Relaxed surfaces of ZnTiO3 (R-3)

Miller indices refer to the conventional cell with roughly a = 5.1 Å, c = 13.9 Å. A slab's termination, or an adsorbate's site, needn't be the most stable one. Unless it was free, the lattice is the bulk crystal's, which may come from another functional.

A (10-11) slab with H2O added as an adsorbate (2 H, 37 O, 12 Ti and 12 Zn atoms), relaxed in r2SCAN+U with the first 18 atoms held:
63
Lattice="-7.6191 4.8504 0 -7.6191 -4.8504 0 0 0 22.5662" pbc="T T F"
O -13.701 -0.615 6.105
O -8.625 -0.617 6.104
O -3.54 -0.614 6.107
Zn -10.243 -1.369 6.752
Zn -5.16 -1.365 6.752
Zn -7.698 3.48 6.755
O -6.52 -2.781 7.014
O -9.059 2.067 7.015
O -3.982 2.068 7.015
Ti -12.991 0.532 7.204
Ti -7.915 0.528 7.205
Ti -2.83 0.531 7.208
O -11.164 0.161 7.467
O -6.086 0.162 7.464
O -1.004 0.158 7.472
O -9.336 -2.41 8.276
O -4.255 -2.405 8.278
O -6.795 2.445 8.282
Ti -7.722 -3.209 8.471
Ti -5.178 1.643 8.492
Ti -10.256 1.653 8.495
O -13.834 0.205 8.806
O -8.748 0.208 8.818
O -3.673 0.206 8.811
Zn -10.159 -1.256 9.652
Zn -5.069 -1.276 9.701
Zn -7.631 3.587 9.658
O -11.992 -2.002 9.829
O -6.921 -2.006 9.795
O -9.476 2.868 9.81
O -8.328 -4.17 10.228
O -10.869 0.676 10.237
O -5.772 0.674 10.237
Zn -12.701 -0.067 10.392
Zn -2.546 -0.083 10.407
Zn -7.616 -0.037 10.421
O -6.483 3.308 11.245
O -3.981 -1.571 11.311
O -9.045 -1.524 11.253
Ti -7.507 -2.949 11.505
Ti -10.119 1.883 11.589
Ti -4.972 1.874 11.574
O -13.552 1.055 11.789
O -8.448 1.119 11.801
O -3.337 1.088 11.789
O -6.604 -1.418 12.44
O -11.695 -1.501 12.632
O -9.177 3.383 12.559
Ti -7.366 2.945 12.814
Ti -9.858 -1.86 12.862
Ti -4.838 -1.897 12.963
O -11.24 1.424 13.048
O -6.164 1.44 13.029
O -8.665 -3.377 13.088
Zn -12.678 0.013 13.308
Zn -7.541 0.038 13.278
Zn -2.459 0.051 13.291
O -9.123 -0.739 13.983
O -4.07 -0.714 13.979
O -6.686 4.062 13.973
H -6.964 -3.225 14.357
O -6.057 -2.935 14.585
H -5.881 -3.203 15.491

A (10-11) slab with H2O added as an adsorbate (2 H, 37 O, 12 Ti and 12 Zn atoms), relaxed in r2SCAN+U with the first 18 atoms held:
63
Lattice="-7.6191 4.8504 0 -7.6191 -4.8504 0 0 0 22.5662" pbc="T T F"
O -13.701 -0.615 6.105
O -8.625 -0.617 6.104
O -3.54 -0.614 6.107
Zn -10.243 -1.369 6.752
Zn -5.16 -1.365 6.752
Zn -7.698 3.48 6.755
O -6.52 -2.781 7.014
O -9.059 2.067 7.015
O -3.982 2.068 7.015
Ti -12.991 0.532 7.204
Ti -7.915 0.528 7.205
Ti -2.83 0.531 7.208
O -11.164 0.161 7.467
O -6.086 0.162 7.464
O -1.004 0.158 7.472
O -9.336 -2.41 8.276
O -4.255 -2.405 8.278
O -6.795 2.445 8.282
Ti -7.716 -3.206 8.499
Ti -10.261 1.652 8.485
Ti -5.175 1.655 8.488
O -13.819 0.217 8.824
O -8.757 0.204 8.811
O -3.674 0.212 8.814
Zn -5.093 -1.253 9.641
Zn -10.186 -1.245 9.628
Zn -7.633 3.599 9.646
O -12.008 -2.006 9.813
O -6.919 -2.013 9.846
O -9.472 2.86 9.799
O -8.325 -4.175 10.246
O -10.886 0.679 10.222
O -5.796 0.672 10.233
Zn -7.631 -0.06 10.402
Zn -2.55 -0.049 10.417
Zn -12.717 -0.068 10.472
O -9.055 -1.528 11.235
O -3.981 -1.509 11.242
O -6.506 3.308 11.239
Ti -10.096 1.888 11.543
Ti -7.518 -2.987 11.593
Ti -5.031 1.873 11.566
O -8.465 1.085 11.796
O -3.37 1.122 11.809
O -13.541 1.057 11.894
O -11.75 -1.459 12.539
O -9.185 3.398 12.522
O -6.653 -1.487 12.603
Ti -9.94 -1.902 12.773
Ti -4.811 -1.876 12.842
Ti -7.383 2.961 12.825
O -8.749 -3.393 13.044
O -6.207 1.428 13.026
O -11.237 1.478 12.986
Zn -7.632 0.008 13.29
Zn -2.489 0.031 13.312
Zn -12.637 -0.008 13.504
O -9.28 -0.74 13.967
O -4.099 -0.739 13.959
O -6.722 4.066 13.981
H -10.605 -0.176 14.916
O -11.526 -0.014 15.262
H -11.726 -0.721 15.883

A (10-11) slab with H2O added as an adsorbate (2 H, 37 O, 12 Ti and 12 Zn atoms), relaxed in r2SCAN+U with the first 18 atoms held:
63
Lattice="-7.6191 4.8504 0 -7.6191 -4.8504 0 0 0 22.5662" pbc="T T F"
O -13.701 -0.615 6.105
O -8.625 -0.617 6.104
O -3.54 -0.614 6.107
Zn -10.243 -1.369 6.752
Zn -5.16 -1.365 6.752
Zn -7.698 3.48 6.755
O -6.52 -2.781 7.014
O -9.059 2.067 7.015
O -3.982 2.068 7.015
Ti -12.991 0.532 7.204
Ti -7.915 0.528 7.205
Ti -2.83 0.531 7.208
O -11.164 0.161 7.467
O -6.086 0.162 7.464
O -1.004 0.158 7.472
O -9.336 -2.41 8.276
O -4.255 -2.405 8.278
O -6.795 2.445 8.282
Ti -7.734 -3.215 8.421
Ti -10.257 1.644 8.508
Ti -5.173 1.658 8.512
O -13.824 0.209 8.81
O -8.74 0.205 8.831
O -3.654 0.22 8.83
Zn -5.081 -1.216 9.62
Zn -7.639 3.591 9.646
O -6.945 -1.96 9.706
Zn -10.144 -1.291 9.736
O -9.467 2.849 9.836
O -12.002 -2.013 9.877
O -8.342 -4.181 10.17
O -10.871 0.654 10.229
O -5.768 0.7 10.243
Zn -12.714 -0.056 10.414
Zn -7.597 -0.005 10.432
Zn -2.554 -0.068 10.489
O -3.974 -1.569 11.231
O -6.539 3.346 11.273
Ti -7.576 -2.867 11.36
O -9.169 -1.74 11.365
Ti -10.124 1.855 11.596
Ti -4.978 1.878 11.633
O -5.937 -3.711 11.804
O -8.471 1.099 11.815
O -3.418 0.971 11.94
O -6.686 -1.314 12.244
O -11.688 -1.525 12.63
Ti -4.994 -2.034 12.691
O -9.289 3.387 12.718
Ti -7.435 3.006 12.835
O -8.397 -3.474 13.002
O -11.284 1.351 12.968
Ti -9.929 -2.085 13.138
O -6.245 1.509 13.085
Zn -12.672 -0.033 13.288
Zn -7.571 0.028 13.31
H -7.876 -4.068 13.587
Zn -2.922 -0.191 13.59
O -6.764 4.239 13.926
O -9.096 -0.85 14.028
O -4.53 -1.105 14.077
O -2.871 1.491 14.584
H -10.023 -3.297 15.42

A (10-11) slab with H2O added as an adsorbate (2 H, 37 O, 12 Ti and 12 Zn atoms), relaxed in r2SCAN+U with the first 18 atoms held:
63
Lattice="-7.6191 4.8504 0 -7.6191 -4.8504 0 0 0 22.5662" pbc="T T F"
O -13.701 -0.615 6.105
O -8.625 -0.617 6.104
O -3.54 -0.614 6.107
Zn -10.243 -1.369 6.752
Zn -5.16 -1.365 6.752
Zn -7.698 3.48 6.755
O -6.52 -2.781 7.014
O -9.059 2.067 7.015
O -3.982 2.068 7.015
Ti -12.991 0.532 7.204
Ti -7.915 0.528 7.205
Ti -2.83 0.531 7.208
O -11.164 0.161 7.467
O -6.086 0.162 7.464
O -1.004 0.158 7.472
O -9.336 -2.41 8.276
O -4.255 -2.405 8.278
O -6.795 2.445 8.282
Ti -7.736 -3.227 8.45
Ti -10.257 1.666 8.485
Ti -5.171 1.658 8.504
O -13.834 0.213 8.816
O -8.738 0.201 8.827
O -3.65 0.226 8.836
Zn -10.158 -1.246 9.648
Zn -7.648 3.621 9.634
Zn -5.033 -1.24 9.692
O -9.485 2.895 9.727
O -11.988 -1.999 9.833
O -6.894 -1.996 9.802
O -8.34 -4.128 10.234
O -10.881 0.674 10.202
O -5.775 0.681 10.246
Zn -12.7 -0.091 10.443
Zn -7.637 0.072 10.434
Zn -2.545 -0.071 10.501
O -6.506 3.285 11.222
O -4.051 -1.571 11.335
O -9.077 -1.539 11.283
Ti -7.421 -2.865 11.411
Ti -10.21 1.927 11.538
Ti -5.025 1.885 11.61
O -13.575 1.019 11.83
O -8.479 1.147 11.863
O -3.318 1.186 11.909
O -9.238 3.52 12.324
O -6.648 -1.478 12.525
O -11.815 -1.39 12.674
Ti -7.51 2.867 12.71
Ti -10 -1.824 12.841
O -11.128 1.444 12.991
O -6.181 1.39 12.979
Ti -4.869 -2.018 13.093
O -8.754 -3.429 13.264
Zn -7.6 -0.005 13.294
Zn -2.572 -0.027 13.358
Zn -12.973 -0.047 13.526
H -8.119 -3.364 13.995
O -9.189 -0.802 13.991
O -6.981 3.862 14.02
O -4.114 -0.799 14.082
O -5.689 -3.22 14.514
H -5.267 -3.141 15.373

A (10-11) slab with NH3 added as an adsorbate (3 H, 1 N, 36 O, 12 Ti and 12 Zn atoms), relaxed in r2SCAN+U with the first 18 atoms held:
64
Lattice="-7.6191 4.8504 0 -7.6191 -4.8504 0 0 0 22.5662" pbc="T T F"
O -13.701 -0.615 6.105
O -8.625 -0.617 6.104
O -3.54 -0.614 6.107
Zn -10.243 -1.369 6.752
Zn -5.16 -1.365 6.752
Zn -7.698 3.48 6.755
O -6.52 -2.781 7.014
O -9.059 2.067 7.015
O -3.982 2.068 7.015
Ti -12.991 0.532 7.204
Ti -7.915 0.528 7.205
Ti -2.83 0.531 7.208
O -11.164 0.161 7.467
O -6.086 0.162 7.464
O -1.004 0.158 7.472
O -9.336 -2.41 8.276
O -4.255 -2.405 8.278
O -6.795 2.445 8.282
Ti -7.718 -3.216 8.488
Ti -10.262 1.642 8.479
Ti -5.178 1.651 8.493
O -13.835 0.202 8.802
O -8.758 0.198 8.804
O -3.671 0.209 8.813
Zn -10.161 -1.275 9.663
Zn -5.077 -1.262 9.666
Zn -7.603 3.56 9.724
O -12.012 -1.979 9.81
O -6.912 -2.009 9.833
O -9.46 2.84 9.807
O -8.316 -4.183 10.232
O -10.859 0.68 10.229
O -5.783 0.667 10.239
Zn -12.692 -0.097 10.378
Zn -7.621 -0.05 10.378
Zn -2.54 -0.039 10.41
O -9.009 -1.526 11.25
O -3.954 -1.516 11.265
O -6.521 3.236 11.326
Ti -10.05 1.893 11.527
Ti -7.503 -2.993 11.558
Ti -5.038 1.885 11.599
O -13.531 1.023 11.745
O -8.458 1.063 11.798
O -3.355 1.128 11.78
O -9.148 3.419 12.471
O -11.703 -1.481 12.597
O -6.576 -1.556 12.655
Ti -9.881 -1.875 12.828
Ti -4.739 -1.847 12.891
O -8.704 -3.388 13.042
Ti -7.396 2.907 12.999
O -6.136 1.388 13.06
O -11.254 1.456 13.055
Zn -12.657 0.036 13.271
Zn -7.535 -0.021 13.255
Zn -2.455 0.069 13.25
O -9.175 -0.737 13.969
O -3.997 -0.731 14.017
O -6.629 4.115 13.991
H -9.069 1.155 14.755
N -8.496 1.999 14.849
H -9.143 2.739 15.103
H -7.87 1.873 15.637

A (10-11) slab with NH3 added as an adsorbate (3 H, 1 N, 36 O, 12 Ti and 12 Zn atoms), relaxed in r2SCAN+U with the first 18 atoms held:
64
Lattice="-7.6191 4.8504 0 -7.6191 -4.8504 0 0 0 22.5662" pbc="T T F"
O -13.701 -0.615 6.105
O -8.625 -0.617 6.104
O -3.54 -0.614 6.107
Zn -10.243 -1.369 6.752
Zn -5.16 -1.365 6.752
Zn -7.698 3.48 6.755
O -6.52 -2.781 7.014
O -9.059 2.067 7.015
O -3.982 2.068 7.015
Ti -12.991 0.532 7.204
Ti -7.915 0.528 7.205
Ti -2.83 0.531 7.208
O -11.164 0.161 7.467
O -6.086 0.162 7.464
O -1.004 0.158 7.472
O -9.336 -2.41 8.276
O -4.255 -2.405 8.278
O -6.795 2.445 8.282
Ti -7.721 -3.217 8.493
Ti -10.26 1.651 8.501
Ti -5.178 1.655 8.468
O -13.833 0.216 8.812
O -8.75 0.206 8.819
O -3.66 0.206 8.818
Zn -10.194 -1.216 9.585
O -12.024 -1.962 9.728
Zn -5.077 -1.27 9.668
Zn -7.612 3.558 9.72
O -6.925 -2 9.857
O -9.461 2.827 9.862
O -8.323 -4.191 10.245
O -5.796 0.65 10.196
O -10.873 0.691 10.233
Zn -12.7 -0.107 10.407
Zn -7.626 -0.069 10.43
Zn -2.549 -0.063 10.421
O -9.081 -1.607 11.196
O -3.976 -1.508 11.297
O -6.571 3.215 11.321
Ti -5.129 1.9 11.517
Ti -7.514 -2.99 11.569
Ti -10.037 1.851 11.591
O -13.516 1.086 11.768
O -3.35 1.139 11.817
O -8.517 0.919 11.872
O -11.741 -1.39 12.375
Ti -10.053 -2.118 12.599
O -9.13 3.311 12.592
O -6.694 -1.5 12.733
Ti -4.82 -1.851 12.889
O -8.722 -3.452 13.009
O -6.002 1.407 12.986
O -11.276 1.439 13.105
Ti -7.354 2.833 13.116
Zn -12.677 0.04 13.272
Zn -2.452 -0.042 13.309
Zn -7.677 -0.06 13.566
O -4.064 -0.755 14.007
O -6.577 4.096 14.031
O -9.512 -0.99 14.061
H -10.069 -0.212 14.199
N -7.958 1.521 14.689
H -8.88 1.652 15.092
H -7.29 1.604 15.447

A (10-11) slab (36 O, 12 Ti and 12 Zn atoms), relaxed in r2SCAN+U with the first 18 atoms held:
60
Lattice="-7.6191 4.8504 0 -7.6191 -4.8504 0 0 0 22.5662" pbc="T T F"
O -13.701 -0.615 6.105
O -8.625 -0.617 6.104
O -3.54 -0.614 6.107
Zn -10.243 -1.369 6.752
Zn -5.16 -1.365 6.752
Zn -7.698 3.48 6.755
O -6.52 -2.781 7.014
O -9.059 2.067 7.015
O -3.982 2.068 7.015
Ti -12.991 0.532 7.204
Ti -7.915 0.528 7.205
Ti -2.83 0.531 7.208
O -11.164 0.161 7.467
O -6.086 0.162 7.464
O -1.004 0.158 7.472
O -9.336 -2.41 8.276
O -4.255 -2.405 8.278
O -6.795 2.445 8.282
Ti -7.717 -3.205 8.491
Ti -10.259 1.646 8.491
Ti -5.179 1.646 8.491
O -13.833 0.207 8.807
O -8.756 0.203 8.808
O -3.676 0.206 8.809
Zn -10.164 -1.267 9.66
Zn -5.086 -1.264 9.661
Zn -7.626 3.587 9.662
O -12.002 -2.002 9.823
O -6.923 -2.002 9.823
O -9.463 2.848 9.824
O -8.327 -4.179 10.237
O -10.867 0.672 10.236
O -5.788 0.671 10.236
Zn -12.704 -0.067 10.4
Zn -7.626 -0.066 10.4
Zn -2.546 -0.067 10.4
O -9.036 -1.537 11.253
O -3.956 -1.537 11.253
O -6.496 3.314 11.253
Ti -7.533 -2.977 11.571
Ti -10.072 1.873 11.57
Ti -4.993 1.873 11.571
O -13.534 1.076 11.781
O -8.455 1.075 11.781
O -3.376 1.076 11.781
O -11.707 -1.493 12.594
O -6.627 -1.492 12.594
O -9.167 3.358 12.593
Ti -9.88 -1.862 12.855
Ti -4.8 -1.863 12.856
Ti -7.34 2.988 12.856
O -8.73 -3.4 13.045
O -11.269 1.45 13.044
O -6.19 1.45 13.044
Zn -12.632 0.036 13.306
Zn -7.552 0.036 13.307
Zn -2.473 0.036 13.306
O -9.171 -0.716 13.955
O -4.09 -0.717 13.956
O -6.63 4.134 13.955
